Relaxed structures: amorphous SiO2/HfO2 with an oxide layer of 75% Cs and 25% Al

Each slab has the added oxide between SiO2 below and HfO2 above. Learned potentials melted, quenched and relaxed it. DFT then relaxed only its middle, for up to 12 steps.

A slab (Al2Cs6Hf24O102Si24), relaxed in r2SCAN:
158
Lattice="10.5 0 0 0 10.5 0 0 0 30" pbc="T T F"
O 4.413 2.258 5.24
O 3.94 5.146 5.29
O 2.058 3.404 5.429
O 4.41 7.723 5.544
O 5.436 10.142 5.631
O 2.868 0.084 5.701
O 1.858 6.798 5.699
O 9.622 7.086 5.748
Si 3.628 3.621 5.774
O 0.536 1.276 5.937
O 7.02 7.79 5.906
Si 4.308 0.776 5.989
Si 3.434 6.524 6.026
O 0.703 9.109 6.118
Si 5.616 8.594 6.195
O 10.113 3.799 6.269
Si 0.883 2.815 6.358
O 7.891 5.193 6.379
Si 0.564 7.515 6.376
Si 1.424 10.497 6.437
Si 8.194 6.815 6.499
Si 8.693 3.921 7.043
O 8.135 2.381 7.09
O 3.928 3.719 7.363
O 4.317 1.161 7.58
O 3.536 6.479 7.636
O 5.439 8.671 7.812
O 1.507 2.741 7.874
O 0.491 7.145 7.972
O 1.609 0.13 8.059
O 6.822 0.281 8.108
O 8.406 7.182 8.08
Si 4.563 2.6 8.317
Si 7.302 1.797 8.374
O 6.127 2.892 8.415
O 8.848 4.271 8.603
Si 1.221 1.483 8.861
Si 9.74 7.282 9.018
Si 6.03 9.64 8.962
O 10.136 1.547 9.061
Si 3.67 6.557 9.209
O 5.245 6.57 9.687
O 9.834 8.737 9.731
O 4.089 2.661 9.832
O 7.819 1.714 9.922
O 3.043 5.223 9.896
O 2.792 7.79 9.851
O 4.824 10.163 9.933
O 7.076 8.936 9.973
Si 8.832 4.688 10.156
O 9.702 6.091 10.157
O 1.869 1.573 10.345
Si 9.345 1.795 10.444
O 7.315 5.021 10.645
O 9.483 3.374 10.943
Si 6.043 5.972 10.996
Si 3.171 2.234 11.068
Si 9.969 9.343 11.24
O 9.825 0.495 11.338
Si 2.383 7.998 11.424
Si 3.287 5.106 11.497
Si 4.578 10.146 11.548
Si 7.105 8.712 11.584
O 0.921 8.705 11.71
O 4.887 5.176 11.826
O 3.957 1.109 11.948
O 2.803 3.594 11.912
O 6.575 7.217 11.883
O 3.521 9.003 12.005
O 2.543 6.474 12.091
O 8.649 8.851 12.081
O 6.037 9.795 12.222
Cs 6.618 2.129 14.863
Cs 1.954 6.309 15.181
O 8.661 4.296 15.726
O 1.411 8.716 16.339
O 5.536 4.287 16.371
Cs 1.312 2.002 16.471
Cs 5.054 8.056 16.489
Cs 8.945 9.092 16.95
Hf 7.425 4.406 17.123
O 7.134 6.455 17.444
O 7.289 2.192 17.451
Al 4.375 4.306 17.674
O 3.268 5.734 17.652
O 3.45 2.851 17.817
Al 1.981 9.293 17.844
O 3.286 10.478 17.837
Cs 0.13 6.04 18.149
O 0.742 9.984 18.898
O 8.216 4.769 19.02
O 5.285 5.118 19.127
O 2.296 7.977 19.062
Hf 3.735 1.344 19.255
Hf 7.179 1.54 19.308
O 9.075 2.454 19.424
O 5.419 2.602 19.364
O 8.714 7.644 19.368
O 5.274 7.733 19.363
Hf 3.656 6.504 19.493
Hf 7.076 6.503 19.471
O 5.699 0.099 19.648
O 1.693 2.056 19.55
O 8.54 10.47 19.726
Hf 10.43 1.046 19.954
O 0.203 4.767 20.536
O 3.278 4.97 20.714
O 3.328 10.24 20.687
Hf 8.861 3.947 20.812
Hf 1.77 3.593 20.932
Hf 5.361 3.884 20.884
Hf 8.97 8.852 20.901
Hf 1.72 8.965 20.871
Hf 5.112 9.116 20.864
O 7.021 5.181 21.141
O 7.119 2.549 21.249
O 3.667 2.504 21.315
O 0.138 7.697 21.345
O 3.523 7.732 21.347
O 7.022 8.12 21.297
O 0.125 10.217 21.39
O 0.028 2.451 21.474
O 1.819 3.678 23.006
O 5.32 3.675 23.004
O 8.821 3.675 23.004
O 1.819 8.928 23.014
O 5.318 8.926 23.009
O 8.824 8.925 23.012
O 5.322 1.15 23.201
O 8.825 1.149 23.204
O 1.822 1.151 23.203
O 1.821 6.402 23.206
O 5.32 6.402 23.205
O 8.823 6.4 23.204
Hf 0.073 2.265 23.491
Hf 3.572 2.265 23.489
Hf 7.074 2.263 23.488
Hf 0.072 7.516 23.498
Hf 3.571 7.516 23.497
Hf 7.072 7.514 23.495
Hf 1.821 4.928 24.592
Hf 5.321 4.926 24.59
Hf 8.822 4.926 24.59
Hf 1.822 10.181 24.596
Hf 5.322 10.179 24.593
Hf 8.824 10.178 24.595
O 0.074 0.825 25.02
O 3.571 0.827 25.017
O 7.073 0.827 25.016
O 0.069 3.633 24.963
O 3.573 3.634 24.96
O 7.071 3.634 24.958
O 0.071 6.074 25.02
O 3.57 6.074 25.02
O 7.071 6.074 25.018
O 0.07 8.883 24.972
O 3.577 8.885 24.969
O 7.069 8.886 24.964

A slab (Al2Cs6Hf24O102Si24), relaxed in r2SCAN:
158
Lattice="10.5 0 0 0 10.5 0 0 0 30" pbc="T T F"
O 0.461 9.756 5.185
O 0.655 1.933 5.29
O 9.621 7.134 5.38
O 3.019 0.403 5.618
O 9.746 4.379 5.684
Si 1.363 0.512 5.794
Si 9.87 8.713 5.879
O 8.379 9.39 5.868
Si 10.28 2.947 6.275
Si 9.252 5.818 6.328
O 5.738 10.232 6.298
O 7.651 5.815 6.733
O 3.642 8.702 6.736
Si 4.124 10.233 6.675
O 8.962 2.128 6.813
O 4.944 6.432 6.811
Si 7.14 9.61 6.925
O 2.16 6.698 7.274
O 0.056 8.493 7.331
O 1.25 0.537 7.411
Si 3.674 7.267 7.447
Si 6.43 6.566 7.526
O 0.745 3.134 7.591
O 6.796 8.162 7.589
O 10.139 5.967 7.684
Si 0.728 7.141 7.927
O 7.773 0.113 8.039
O 4.055 0.388 8.169
Si 8.644 1.46 8.265
Si 0.999 1.764 8.447
O 6.143 5.999 9.048
O 3.961 7.389 9.042
O 10.038 1.367 9.09
O 7.588 2.41 9.134
O 2.248 1.784 9.455
Si 3.746 1.102 9.59
O 0.711 7.184 9.562
O 4.861 2.268 9.733
Si 5.069 6.662 10.025
Si 6.406 2.361 10.28
O 0.013 4.735 10.282
O 8.662 7.06 10.33
O 4.234 5.43 10.635
Si 10.15 6.346 10.553
O 3.655 0.013 10.826
Cs 0.328 9.757 10.781
O 6.545 0.922 11.002
O 6.031 7.549 11.007
O 6.497 3.543 11.379
Si 7.621 7.727 11.476
O 7.936 9.362 11.557
O 0.583 2.394 11.656
Si 0.613 4.058 11.657
O 2.17 4.402 12.044
Si 7.487 0.319 12.146
Si 3.529 5.305 12.075
O 10.423 6.385 12.122
O 8.778 1.316 12.324
O 3.037 6.804 12.392
Si 3.651 10.155 12.449
O 9.894 3.996 12.832
O 2.177 9.43 12.812
Si 10.005 2.267 12.935
O 8.002 7.165 12.9
Si 6.233 3.978 12.963
O 4.714 4.723 13.039
O 4.145 0.992 13.176
O 4.388 8.847 13.182
Al 9.078 5.773 13.395
Si 2.928 8.033 13.429
O 6.674 0.187 13.534
O 7.495 4.756 13.53
O 5.995 2.669 13.897
Si 5.469 1.145 14.211
O 10.483 1.802 14.34
Cs 9.53 9.492 14.351
O 10.078 6.109 14.768
O 2.348 7.473 14.788
Cs 2.745 3.349 15.433
O 5.089 0.838 15.682
Al 0.897 6.759 15.698
Cs 5.674 8.38 16.329
Cs 8.169 3.35 16.448
O 0.315 8.241 16.433
O 1.369 5.709 17.029
O 8.226 9.784 17.195
Cs 1.125 0.546 17.41
O 8.232 6.441 17.532
Hf 9.283 8.147 17.595
O 9.392 1.779 18.865
O 3.308 1.53 19.003
Hf 1.255 5.727 19.002
O 9.872 9.502 19.042
O 6.332 9.584 19.046
Hf 8.163 0.177 19.145
O 6.471 1.647 19.127
O 6.375 4.433 19.084
O 3.096 6.942 19.099
O 10.058 7.014 19.201
O 6.269 6.875 19.288
O 2.756 4.374 19.433
O 10.276 4.414 19.384
Hf 8.086 5.683 19.428
Hf 4.891 0.465 19.503
Hf 4.663 5.544 19.678
Hf 9.797 2.78 20.529
Hf 3.03 2.746 20.605
Hf 6.533 2.995 20.667
Hf 6.407 8.283 20.681
Hf 10.071 8.365 20.735
O 1.334 9.331 20.732
O 4.475 9.339 20.67
O 8.2 4.107 20.805
Hf 2.845 8.109 20.77
O 8.165 9.364 20.803
O 1.179 2.079 21.033
O 4.724 4.028 20.981
O 8.156 1.56 21.149
O 1.24 6.723 21.114
O 8.151 6.854 21.093
O 4.76 1.53 21.173
O 4.659 6.796 21.232
O 2.938 2.74 22.816
O 6.439 2.741 22.816
O 9.941 2.739 22.818
O 2.941 7.99 22.814
O 6.443 7.992 22.813
O 9.943 7.991 22.812
O 2.94 0.213 23.009
O 6.442 0.215 23.01
O 9.94 0.212 23.012
O 2.941 5.463 23.011
O 6.438 5.463 23.011
O 9.937 5.463 23.012
Hf 1.19 1.327 23.3
Hf 4.691 1.328 23.298
Hf 8.192 1.328 23.301
Hf 1.189 6.577 23.296
Hf 4.69 6.579 23.297
Hf 8.188 6.577 23.298
Hf 2.939 3.991 24.401
Hf 6.437 3.991 24.4
Hf 9.939 3.991 24.402
Hf 2.94 9.241 24.398
Hf 6.441 9.242 24.398
Hf 9.94 9.239 24.399
O 1.19 2.695 24.773
O 4.689 2.695 24.77
O 8.191 2.696 24.773
O 1.189 5.137 24.823
O 4.689 5.137 24.825
O 8.186 5.137 24.826
O 1.189 7.945 24.767
O 4.692 7.947 24.768
O 8.19 7.946 24.769
O 1.191 10.386 24.826
O 4.689 10.387 24.823
O 8.189 10.388 24.827

A slab (Al2Cs6Hf24O102Si24), relaxed in r2SCAN:
158
Lattice="10.5 0 0 0 10.5 0 0 0 30" pbc="T T F"
O 3.448 8.718 5.184
O 0.634 7.739 5.338
O 6.03 9.548 5.314
O 8.596 8.468 5.672
O 4.009 0.845 5.78
O 7.993 0.663 5.945
Si 2.166 7.961 5.91
Si 4.506 9.771 5.895
O 9.42 3.087 6.064
O 2.666 6.396 6.136
Si 7.485 9.611 6.086
O 3.148 3.468 6.247
O 9.349 5.873 6.155
Si 9.773 7.464 6.228
O 10.472 0.589 6.33
Si 9.185 1.55 6.623
Si 3.411 1.947 6.843
Si 2.521 4.906 6.844
Si 9.834 4.478 6.869
O 0.948 4.583 7.018
O 1.863 9.152 7.024
Si 1.078 0.036 7.385
O 2.069 1.305 7.501
O 4.611 9.432 7.493
O 7.209 9.273 7.649
O 10.144 7.732 7.805
O 4.399 2.02 8.14
O 8.902 1.745 8.223
O 3.348 5.159 8.201
O 9.188 4.302 8.357
Si 5.838 8.989 8.447
O 0.243 10.16 8.725
O 5.655 7.423 8.836
Si 10.242 8.679 9.108
Si 9.143 2.98 9.272
Si 4.123 1.945 9.763
Si 3.341 4.888 9.777
O 8.837 8.864 9.873
O 5.858 9.71 9.888
O 0.046 2.886 10.085
O 3.325 3.32 10.157
O 0.838 8.139 10.165
Si 5.749 6.686 10.297
O 3.214 0.771 10.417
O 5.591 1.899 10.449
O 7.995 3.162 10.397
O 4.76 5.418 10.359
O 2.045 5.631 10.379
O 7.268 6.355 10.703
O 9.814 5.664 10.977
O 7.945 0.533 11.199
Si 8.608 9.53 11.342
O 5.079 7.728 11.416
Si 5.88 9.124 11.427
Si 0.861 5.693 11.492
Si 6.445 1.145 11.597
Si 0.369 2.829 11.679
Si 0.923 8.56 11.745
O 1.136 1.473 11.937
Si 8.437 6.064 11.862
Si 2.566 0.666 11.96
Si 8.038 3.235 12.027
O 7.352 8.737 11.967
O 10.039 9.387 12.101
O 2.143 9.555 12.103
O 1.073 4.224 12.246
O 5.534 10.458 12.261
O 1.161 7.048 12.396
O 9.486 2.733 12.541
O 7.747 4.709 12.545
O 6.851 2.312 12.654
O 3.377 1.294 13.133
O 8.865 6.964 13.05
Cs 4.278 4.047 13.295
Cs 6.869 7.117 15.063
Cs 0.824 2.543 15.442
Cs 0.277 6.608 15.499
O 6.918 10.036 15.511
Cs 4.158 10.459 15.553
Cs 7.213 3.079 15.904
O 4.63 4.911 15.933
O 9.33 0.89 16.891
O 9.605 4.296 16.928
O 4.101 7.805 16.895
Al 4.128 6.1 16.998
O 9.117 8.385 17.105
Hf 7.956 9.95 17.053
O 3.044 5.557 18.266
O 6.328 9.364 18.399
O 0.878 2.658 18.555
O 6.131 3.16 18.581
O 5.513 6.223 18.612
O 8.453 6.266 18.639
Hf 10.147 1.052 18.715
O 0.474 6.31 18.686
O 0.726 9.695 18.663
Hf 9.696 4.533 18.799
Hf 4.608 8.247 18.762
O 3.629 2.476 18.941
O 3.715 10.063 18.875
Hf 9.739 7.935 18.99
Hf 4.503 4.308 19.086
O 8.811 2.484 19.255
O 8.659 10.192 19.266
Al 4.292 1.02 19.656
O 3.015 7.853 19.998
Hf 1.878 6.119 20.127
Hf 7.08 6.242 20.114
Hf 7.159 2.921 20.213
Hf 1.95 9.675 20.235
Hf 1.929 2.71 20.271
Hf 7.1 9.577 20.284
O 8.223 4.601 20.418
O 5.893 0.962 20.502
O 3.075 4.457 20.541
O 8.27 7.935 20.455
O 0.542 4.439 20.593
O 5.718 8.024 20.621
O 0.5 0.985 20.667
O 5.728 4.528 20.714
O 0.56 8.006 20.688
O 3.003 0.947 20.83
O 1.648 2.74 22.338
O 6.898 2.729 22.339
O 1.651 6.228 22.333
O 6.9 6.232 22.336
O 1.65 9.731 22.337
O 6.901 9.726 22.338
O 4.373 2.729 22.532
O 9.621 2.734 22.529
O 4.375 6.229 22.529
O 9.624 6.231 22.526
O 4.375 9.728 22.529
O 9.626 9.734 22.532
Hf 0.239 0.985 22.822
Hf 5.489 0.978 22.823
Hf 0.241 4.483 22.82
Hf 5.49 4.48 22.822
Hf 0.242 7.98 22.817
Hf 5.493 7.978 22.822
Hf 2.905 2.73 23.921
Hf 8.155 2.731 23.922
Hf 2.906 6.228 23.918
Hf 8.158 6.229 23.919
Hf 2.906 9.727 23.92
Hf 8.156 9.729 23.921
O 1.612 0.986 24.291
O 4.052 0.977 24.345
O 6.862 0.98 24.292
O 9.303 0.982 24.347
O 1.613 4.486 24.295
O 4.055 4.479 24.346
O 6.864 4.483 24.292
O 9.306 4.481 24.345
O 1.614 7.98 24.289
O 4.055 7.978 24.346
O 6.865 7.981 24.296
O 9.306 7.979 24.342

A slab (Al2Cs6Hf24O102Si24), relaxed in r2SCAN:
158
Lattice="10.5 0 0 0 10.5 0 0 0 30" pbc="T T F"
O 0.962 0.732 5.311
O 6.463 9.793 5.257
O 8.982 10.395 5.318
O 3.79 0.089 5.539
O 8.366 7.775 5.495
O 9.45 2.54 5.559
O 7.145 3.904 5.638
Si 7.912 9.303 5.836
Si 9.97 1.032 5.918
O 9.337 5.275 5.868
O 4.889 5.607 5.941
O 4.597 8.189 5.985
Si 5.062 9.721 6.095
Si 2.286 0.317 6.175
O 4.737 3.018 6.181
Si 8.681 3.822 6.206
Si 5.747 4.28 6.373
Si 9.066 6.73 6.55
Si 4.341 6.861 6.846
O 0.046 7.358 6.88
O 1.889 9.407 6.886
O 2.49 1.681 7.048
O 2.732 6.909 7.191
Si 3.699 2.698 7.371
Si 1.471 7.931 7.444
O 9.979 0.842 7.534
O 7.829 9.237 7.47
O 5.452 10.163 7.634
O 8.748 3.639 7.826
O 8.011 6.479 7.809
O 3.157 4.156 7.911
O 6.177 4.528 7.924
O 5.326 6.929 8.156
O 0.675 4.201 8.55
Si 6.609 5.971 8.53
Si 6.807 9.943 8.524
O 4.516 2.015 8.59
O 7.709 0.72 9.004
Si 9.345 0.821 9.033
O 1.204 8.162 9.007
Si 9.736 3.74 9.103
Si 2.151 4.253 9.18
O 9.717 2.239 9.762
O 6.458 9.149 9.911
O 9.954 10.046 9.855
O 2.412 2.881 10.007
O 3.945 8.41 10.02
Si 3.786 2.011 10.066
O 2.343 5.537 10.12
O 6.803 5.809 10.079
O 9.369 4.894 10.177
Si 0.398 8.767 10.249
O 3.289 0.52 10.376
O 9.985 7.555 10.851
Si 5.319 8.559 10.932
Si 3.173 9.516 10.97
O 4.736 2.714 11.181
O 1.574 9.349 11.24
Si 9.737 5.999 11.325
Si 6.768 5.996 11.666
Si 2.235 5.773 11.765
O 6.042 7.445 11.865
O 4.497 9.526 12.021
O 0.582 5.492 12.089
O 8.321 6.019 12.201
O 5.856 4.852 12.34
O 2.718 7.141 12.314
Si 4.583 3.786 12.421
O 3.13 4.52 12.38
Cs 0.999 0.829 13.682
O 4.709 2.992 13.801
Cs 7.153 0.518 14.734
Cs 4.111 7.706 14.727
O 9.842 9.918 15.357
Hf 3.954 3.174 15.668
Cs 0.536 6.019 15.666
O 2.267 2.268 15.875
O 3.705 5.062 16.164
O 2.187 9.759 16.3
O 5.292 2.236 16.608
Al 0.406 9.717 16.67
O 4.867 9.925 16.855
Cs 7.284 4.235 16.982
Cs 7.418 8.017 17.163
O 0.339 3.672 17.439
Si 3.361 9.787 17.423
O 7.446 1.027 17.619
O 0.241 8.232 17.594
O 0.287 0.684 17.794
Hf 1.614 2.263 17.79
Al 3.426 5.167 17.931
Hf 5.57 1.03 18.292
O 3.366 3.401 18.331
O 1.873 5.812 18.403
O 3.254 0.626 18.461
O 3.189 8.55 18.481
O 4.801 5.949 18.626
O 8.841 5.687 18.661
Hf 9.012 0.942 18.779
O 8.829 2.978 19.121
Hf 1.237 7.666 19.148
O 8.546 9.566 19.059
Hf 10.441 4.547 19.272
O 5.833 2.488 19.677
O 5.685 10.084 19.741
O 1.361 2.919 19.837
O 0.155 6.367 20.207
O 6.788 7.54 20.184
O 1.523 9.261 20.289
Hf 3.399 9.704 20.426
Hf 3.299 2.913 20.454
Hf 5.205 6.272 20.483
Hf 8.487 6.355 20.571
Hf 7.542 3.087 20.677
O 6.777 4.968 20.674
Hf 7.471 9.476 20.683
O 8.321 1.025 20.765
O 3.77 1.105 21.115
O 9.258 4.432 21.112
O 4.019 4.613 21.09
O 4.151 7.969 21.102
O 9.025 8.185 21.209
O 2.686 2.811 22.774
O 7.939 2.823 22.754
O 2.688 6.309 22.767
O 7.941 6.321 22.751
O 2.685 9.821 22.768
O 7.939 9.827 22.753
O 5.212 6.319 22.947
O 5.211 2.821 22.957
O 10.464 2.821 22.966
O 10.467 6.324 22.958
O 5.209 9.823 22.951
O 10.463 9.823 22.963
Hf 9.348 1.073 23.245
Hf 9.349 4.573 23.241
Hf 4.096 8.069 23.244
Hf 9.351 8.073 23.242
Hf 4.091 1.071 23.253
Hf 4.094 4.569 23.252
Hf 6.683 2.823 24.338
Hf 6.682 6.322 24.333
Hf 6.679 9.824 24.336
Hf 1.429 2.818 24.358
Hf 1.431 6.318 24.352
Hf 1.431 9.819 24.354
O 2.722 1.063 24.732
O 7.97 1.077 24.71
O 2.721 4.567 24.727
O 7.971 4.577 24.705
O 2.723 8.064 24.715
O 7.97 8.073 24.703
O 0.279 1.07 24.782
O 5.531 1.073 24.773
O 0.279 4.573 24.779
O 5.531 4.576 24.773
O 0.28 8.071 24.78
O 5.531 8.073 24.766

A slab (Al2Cs6Hf24O102Si24), relaxed in r2SCAN:
158
Lattice="10.5 0 0 0 10.5 0 0 0 30" pbc="T T F"
O 3.967 4.629 5.16
O 3.258 1.998 5.395
O 1.226 3.705 5.452
O 4.621 7.228 5.493
Si 2.859 3.557 5.755
O 6.643 5.344 5.823
Si 5.016 5.669 5.907
O 9.648 1.973 6.224
O 9.304 4.615 6.203
O 6.356 9.007 6.158
O 3.869 9.921 6.212
O 8.404 7.239 6.261
Si 10.417 3.417 6.434
Si 4.815 8.59 6.427
O 8.76 9.915 6.385
Si 3.644 0.997 6.642
Si 8.084 5.656 6.588
Si 7.81 8.662 6.79
Si 8.967 0.831 7.172
O 5.014 1.647 7.231
O 2.965 3.715 7.367
O 4.716 5.544 7.485
O 7.546 1.38 7.731
O 2.458 1.23 7.784
O 0.539 3.223 7.953
O 4.599 8.04 7.956
O 2.336 6.853 8.14
O 8.011 5.58 8.216
Si 2.073 2.758 8.319
Si 6.07 1.26 8.378
Si 3.93 6.607 8.383
O 7.625 8.585 8.423
O 9.85 0.458 8.467
O 5.637 10.237 8.746
O 10.43 6.488 8.94
O 0.984 8.976 9.032
Si 1.238 7.388 9.212
Si 9.036 5.8 9.416
O 5.694 2.18 9.612
Si 6.679 9.261 9.583
Si 0.047 10.15 9.738
O 2.569 3.116 9.8
O 4.13 6.114 9.896
O 9.372 4.355 10.034
O 8.187 6.604 10.517
O 5.877 8.156 10.469
O 0.795 0.848 10.597
O 7.346 10.312 10.617
O 1.904 7.229 10.709
Cs 3.454 10.188 10.94
O 9.947 9.245 10.957
Si 5.945 2.373 11.196
O 7.432 2.953 11.216
Si 3.217 6.394 11.202
Si 3.08 3.466 11.307
Si 8.826 3.688 11.397
O 4.665 3.321 11.577
O 2.707 4.976 11.773
O 10.055 2.807 11.869
Si 0.74 1.736 12.012
O 5.862 1.1 12.148
Si 8.175 6.358 12.123
Si 5.682 7.851 12.081
O 2.226 2.411 12.176
O 4.125 7.265 12.223
Si 7.024 10.313 12.334
Si 9.499 8.656 12.436
O 7.907 8.824 12.428
O 8.467 4.812 12.503
O 6.639 6.639 12.629
O 9.579 7.031 12.596
O 5.669 9.299 12.807
O 8.062 0.608 13.322
O 0.512 1.056 13.405
O 10.178 9.218 13.749
Al 9.595 0.332 14.186
Cs 9.631 3.87 15.12
Cs 1.959 7.823 15.535
O 9.579 0.848 15.802
Cs 6.205 0.675 16.3
Cs 2.129 1.615 16.254
Cs 5.872 5.97 16.28
O 1.465 4.824 16.363
O 7.584 3.635 16.888
O 4.355 8.569 17.078
Al 9.555 0.231 17.426
O 8.219 9.627 17.675
O 0.534 9.814 17.743
Hf 1.226 5.13 18.189
O 9.339 1.651 18.599
O 9.731 4.802 18.591
Hf 7.932 3.537 18.705
O 2.102 6.98 18.681
O 3.095 1.914 18.925
O 3.038 4.592 18.922
O 6.028 4.617 18.934
O 6.319 7.291 18.933
Hf 4.522 8.492 18.945
O 6.257 2.114 19.026
O 9.687 7.633 19.195
Hf 1.026 8.673 19.319
Hf 7.826 8.65 19.33
Hf 4.521 3.327 19.514
O 5.9 9.809 19.521
O 2.953 9.582 19.65
Hf 2.542 0.906 20.507
O 7.998 4.897 20.488
O 0.956 5.033 20.473
Hf 6.23 5.94 20.52
Hf 9.676 6.021 20.508
O 8.231 10.231 20.525
O 0.686 10.272 20.491
Hf 6.476 0.911 20.583
Hf 9.761 1.183 20.559
Hf 2.753 5.933 20.627
O 4.391 7.298 20.791
O 4.517 1.851 21.04
O 0.999 2.193 21.025
O 8.02 2.238 21.032
O 4.486 4.71 21.008
O 7.888 7.374 21.058
O 1.097 7.48 21.076
O 2.739 0.97 22.685
O 6.236 0.972 22.683
O 9.734 0.969 22.68
O 2.739 6.22 22.683
O 6.232 6.22 22.685
O 9.737 6.219 22.681
O 2.74 3.497 22.876
O 6.233 3.498 22.878
O 9.738 3.495 22.876
O 2.739 8.746 22.877
O 6.235 8.748 22.875
O 9.737 8.747 22.876
Hf 0.989 2.381 23.163
Hf 4.486 2.38 23.168
Hf 7.986 2.381 23.165
Hf 0.987 7.632 23.162
Hf 4.487 7.63 23.166
Hf 7.986 7.632 23.165
Hf 2.739 4.966 24.267
Hf 6.236 4.966 24.269
Hf 9.738 4.967 24.264
Hf 2.739 10.216 24.268
Hf 6.237 10.217 24.267
Hf 9.738 10.219 24.265
O 0.983 1.012 24.637
O 4.491 1.01 24.643
O 7.989 1.011 24.64
O 0.984 6.261 24.634
O 4.487 6.259 24.641
O 7.989 6.258 24.635
O 0.99 3.819 24.691
O 4.485 3.816 24.698
O 7.986 3.817 24.691
O 0.989 9.071 24.689
O 4.488 9.068 24.694
O 7.986 9.069 24.691

A slab (Al2Cs6Hf24O102Si24), relaxed in r2SCAN:
158
Lattice="10.5 0 0 0 10.5 0 0 0 30" pbc="T T F"
O 2.502 4.258 5.081
O 5.231 5.897 5.303
O 10.445 3.09 5.499
Si 3.899 4.96 5.73
O 7.493 2.953 5.925
O 7.966 6.501 5.96
Si 1.437 3.488 6.094
O 4.702 3.563 6.058
Si 9.06 3.06 6.439
Si 6.396 6.218 6.447
O 0.376 6.528 6.472
O 3.147 6.063 6.703
O 2.119 2.193 6.758
Si 6.14 3.351 6.807
Si 9.309 6.097 6.842
O 9.16 4.525 7.084
O 5.918 7.503 7.303
O 6.425 4.864 7.384
Si 1.668 5.991 7.393
O 9.197 1.808 7.473
O 1.319 4.409 7.454
O 5.834 2.175 7.877
O 5.696 10.062 8.041
O 3.481 0.656 8.123
Si 2.323 1.757 8.31
O 9.209 6.753 8.291
Si 5.029 0.92 8.541
Si 6.169 8.598 8.462
O 7.749 8.847 8.653
O 0.892 1.212 8.832
O 1.892 6.64 8.873
Si 9.854 1.72 8.955
O 2.949 2.879 9.296
Si 8.87 7.899 9.404
O 9.637 3.177 9.555
O 9.172 0.721 10.022
O 5.695 8.201 9.965
O 10.08 8.838 9.966
O 5.043 1.437 10.094
O 3.932 6.405 10.181
Si 2.388 6.772 10.375
Si 3.824 2.442 10.594
O 8.344 7.119 10.779
O 9.849 5.067 11.048
Si 5.094 7.12 11.007
Si 9.924 3.479 11.099
Si 9.781 10.085 11.055
O 2.292 8.205 11.17
O 4.197 3.783 11.354
O 1.77 5.69 11.404
O 3.003 1.392 11.505
O 0.835 2.834 11.495
O 5.947 5.865 11.537
O 0.626 0.253 11.822
Si 9.073 6.184 11.879
Si 1.548 1.542 12.182
O 8.84 2.961 12.19
O 8.768 9.656 12.173
Cs 6.238 0.138 12.333
Si 5.199 4.617 12.341
O 4.572 7.947 12.323
O 6.372 3.476 12.468
Si 2.987 8.364 12.687
O 10.276 6.861 12.764
Si 1.216 6.046 12.882
O 8.154 5.392 12.993
Si 7.807 3.782 13.133
O 2.917 9.677 13.524
O 2.254 7.109 13.55
O 1.921 2.116 13.7
O 0.989 4.681 13.715
O 4.627 5.041 13.739
Si 0.995 3.241 14.498
Cs 10.348 9.334 14.468
O 10.147 2.398 14.581
O 7.656 3.261 14.652
Cs 6.804 7.392 14.762
Cs 4.739 2.469 15.004
Al 8.775 2.304 15.596
O 1.449 3.619 16.008
O 8.425 0.785 16.286
Cs 3.352 5.921 16.331
O 8.721 5.839 16.444
Cs 2.529 0.003 16.507
O 9.153 3.24 17.062
O 8.954 8.69 17.083
O 5.863 3.728 17.303
Al 0.361 3.399 17.413
O 1.065 7.45 17.442
Hf 7.667 4.516 17.579
Hf 9.596 7.035 17.781
Hf 8.909 10.443 18.028
O 0.958 1.929 18.09
O 3.744 1.608 18.845
O 0.607 4.424 18.83
O 7.228 9.896 18.803
O 7.932 6.06 18.89
O 3.343 9.249 18.931
O 0.25 9.756 18.953
Hf 5.341 2.955 19.203
O 3.7 4.196 19.198
Hf 1.634 8.169 19.27
O 7.294 3.654 19.404
Hf 2.149 2.711 19.468
O 10.305 7.064 19.738
O 9.01 1.04 19.898
O 2.268 6.491 20.242
O 5.683 1.261 20.277
O 5.494 6.379 20.389
Hf 3.82 10.481 20.37
Hf 7.178 5.258 20.637
Hf 0.375 5.386 20.627
O 1.951 1.157 20.672
Hf 7.189 10.453 20.663
Hf 0.099 0.107 20.778
Hf 3.867 5.47 20.831
O 5.455 3.938 21.077
O 1.937 4.006 21.109
O 9.076 4.673 21.141
O 1.827 9.178 21.079
O 5.44 9.381 21.084
O 8.972 9.36 21.171
O 0.224 2.145 22.679
O 3.721 2.145 22.68
O 7.223 2.148 22.679
O 0.225 7.396 22.681
O 3.723 7.396 22.683
O 7.226 7.397 22.682
O 0.23 4.673 22.876
O 3.728 4.672 22.876
O 7.229 4.674 22.873
O 0.228 9.921 22.875
O 3.727 9.921 22.876
O 7.228 9.922 22.873
Hf 1.978 3.557 23.166
Hf 5.478 3.558 23.163
Hf 8.978 3.559 23.163
Hf 1.977 8.808 23.167
Hf 5.477 8.809 23.165
Hf 8.977 8.809 23.166
Hf 0.228 0.894 24.264
Hf 3.728 0.894 24.264
Hf 7.229 0.895 24.262
Hf 0.23 6.144 24.266
Hf 3.73 6.142 24.266
Hf 7.23 6.143 24.265
O 1.974 2.187 24.639
O 5.475 2.188 24.635
O 8.975 2.188 24.635
O 1.975 7.437 24.641
O 5.476 7.438 24.637
O 8.978 7.438 24.639
O 1.981 4.995 24.691
O 5.481 4.997 24.689
O 8.979 4.997 24.689
O 1.979 10.246 24.69
O 5.48 10.247 24.689
O 8.978 10.247 24.689
